Relaxed surfaces of In3Se (R-3m)

Miller indices refer to the conventional cell with roughly a = 4.0 Å, c = 24.5 Å. A slab's termination, or an adsorbate's site, needn't be the most stable one. Unless it was free, the lattice is the bulk crystal's, which may come from another functional.

A (0 2 -2 19) slab (66 In and 22 Se atoms), relaxed in r2SCAN+rVV10:
88
Lattice="3.9433 0 0 0 53.2426 0 0 0 25.2908" pbc="T T F"
Se 0 7.12 7.379
In 0 12.621 7.8
In 0 15.909 7.844
In 1.972 35.377 7.793
In 0 9.717 7.88
In 1.972 42.326 7.922
In 1.972 38.412 8.101
Se 0 18.891 8.225
In 0 24.654 8.365
Se 1.972 45.336 8.35
In 0 21.651 8.48
In 1.972 51.092 8.464
In 0 27.948 8.59
In 1.972 48.084 8.583
In 1.972 1.238 8.662
Se 0 30.92 8.979
In 1.972 6.88 9.213
Se 1.972 4.087 9.352
In 0 33.612 9.52
Se 1.972 15.854 10.027
In 0 36.615 10.035
In 1.972 9.937 10.12
In 1.972 18.926 10.117
Se 0 42.393 10.137
In 1.972 13.027 10.175
In 0 45.423 10.24
In 0 39.656 10.254
Se 0 1.023 10.846
In 1.972 21.943 10.77
In 1.972 24.983 10.779
Se 1.972 27.843 10.774
In 1.972 30.775 10.898
In 0 48.403 10.881
In 0 51.444 10.895
In 0 4.089 11.222
In 0 7.231 11.672
In 1.972 33.759 11.913
In 0 16.135 12.135
Se 0 13.249 12.277
Se 1.972 39.714 12.342
In 1.972 42.603 12.271
In 0 10.326 12.364
In 1.972 36.794 12.371
In 0 19.198 12.59
In 1.972 45.669 12.701
In 1.972 1.298 12.927
Se 0 25.152 12.949
In 0 28.073 12.92
In 0 22.264 13.02
Se 1.972 51.618 13.014
In 1.972 48.732 13.156
In 0 31.108 13.378
In 1.972 4.394 13.619
In 1.972 7.535 14.069
Se 1.972 10.601 14.445
In 1.972 13.423 14.396
In 1.972 16.463 14.41
In 0 34.092 14.393
Se 0 37.023 14.517
In 0 39.884 14.512
In 0 42.923 14.521
In 1.972 25.211 15.037
In 1.972 19.444 15.051
In 0 51.84 15.116
In 0 1.688 15.171
Se 1.972 22.474 15.153
In 0 45.941 15.174
In 1.972 28.252 15.256
Se 0 49.013 15.264
In 1.972 31.255 15.771
Se 0 7.537 15.939
In 0 4.745 16.078
Se 1.972 33.947 16.312
In 0 10.386 16.629
In 0 16.782 16.708
In 1.972 36.919 16.701
In 0 13.775 16.826
In 1.972 43.216 16.811
Se 0 19.531 16.94
In 1.972 40.213 16.925
Se 1.972 45.976 17.066
In 0 26.455 17.19
In 1.972 1.908 17.411
In 0 22.541 17.369
In 1.972 48.958 17.447
In 0 29.49 17.497
In 1.972 52.245 17.491
Se 1.972 4.505 17.912
